Relaxed point defects in Ti3MoC3 (Cmcm)

Each is one defect in a periodic cell, named by the atoms that it adds and removes. Nearby atoms may have rearranged, and its site needn't be the most stable one. Unless it was free, the lattice is the bulk crystal's, which may come from another functional.

One interstitial B atom (BC30Mo10Ti30), relaxed in r2SCAN with the lattice free:
71
Lattice="8.6186 0 0 21.5465 4.2496 -8.6592 -21.5465 4.2573 12.9925" pbc="T T T"
C 15.088 3.188 -5.411
C 19.378 3.188 -5.411
Ti 21.542 3.22 -5.402
Mo 17.233 3.317 -5.403
Ti 19.459 5.314 -5.404
C 21.542 5.302 -5.406
Ti 23.625 5.314 -5.404
C 12.924 3.131 -3.241
Ti 10.859 3.167 -3.243
Ti 14.988 3.167 -3.243
Ti 12.924 5.248 -3.245
Mo 17.233 5.171 -3.226
C 15.089 5.309 -3.237
C 19.377 5.309 -3.237
Ti 6.548 1.095 -1.076
Ti 10.681 1.095 -1.076
C 8.614 1.152 -1.083
C 6.471 3.202 -1.07
C 10.758 3.202 -1.07
Ti 12.924 3.248 -1.072
Mo 8.614 3.33 -1.143
Ti 10.859 5.345 -1.073
Ti 14.989 5.345 -1.073
C 12.924 5.374 -1.071
Ti -0.004 1.006 1.08
Mo 4.305 0.983 1.141
C 2.169 1.066 1.072
C 6.442 1.066 1.072
C 4.305 3.143 1.089
Ti 2.22 3.174 1.082
Ti 6.39 3.174 1.082
Ti 4.305 5.272 1.101
C 6.464 5.326 1.073
Mo 8.614 5.336 1.135
C 10.765 5.326 1.073
C 8.614 7.432 1.078
Mo -0.004 3.135 3.234
Mo 4.305 7.493 3.233
Ti 8.614 7.492 3.248
C -2.163 3.17 3.256
C 2.154 3.17 3.256
Ti 4.305 3.251 3.254
B -0.004 5.308 3.254
Ti 2.189 5.327 3.253
Ti 6.421 5.327 3.253
C 4.305 5.361 3.25
C 2.188 7.479 3.259
C 6.422 7.479 3.259
C -4.314 3.137 5.421
Ti -6.395 3.163 5.419
Ti -2.232 3.163 5.419
Ti -4.314 5.268 5.404
C -2.158 5.323 5.427
Mo -0.004 5.328 5.362
C 2.149 5.323 5.427
Ti -2.096 7.449 5.422
C -0.004 7.419 5.422
Ti 2.087 7.449 5.422
C -10.761 3.206 7.574
C -6.485 3.206 7.574
Mo -8.623 3.298 7.634
Ti -4.314 3.263 7.57
Ti -6.378 5.35 7.574
Ti -2.249 5.35 7.574
C -4.314 5.386 7.577
Ti -15.019 3.206 9.741
Ti -10.845 3.206 9.741
Mo -8.623 5.207 9.719
Ti -12.932 5.286 9.752
C -10.768 5.328 9.751
C -6.478 5.328 9.751
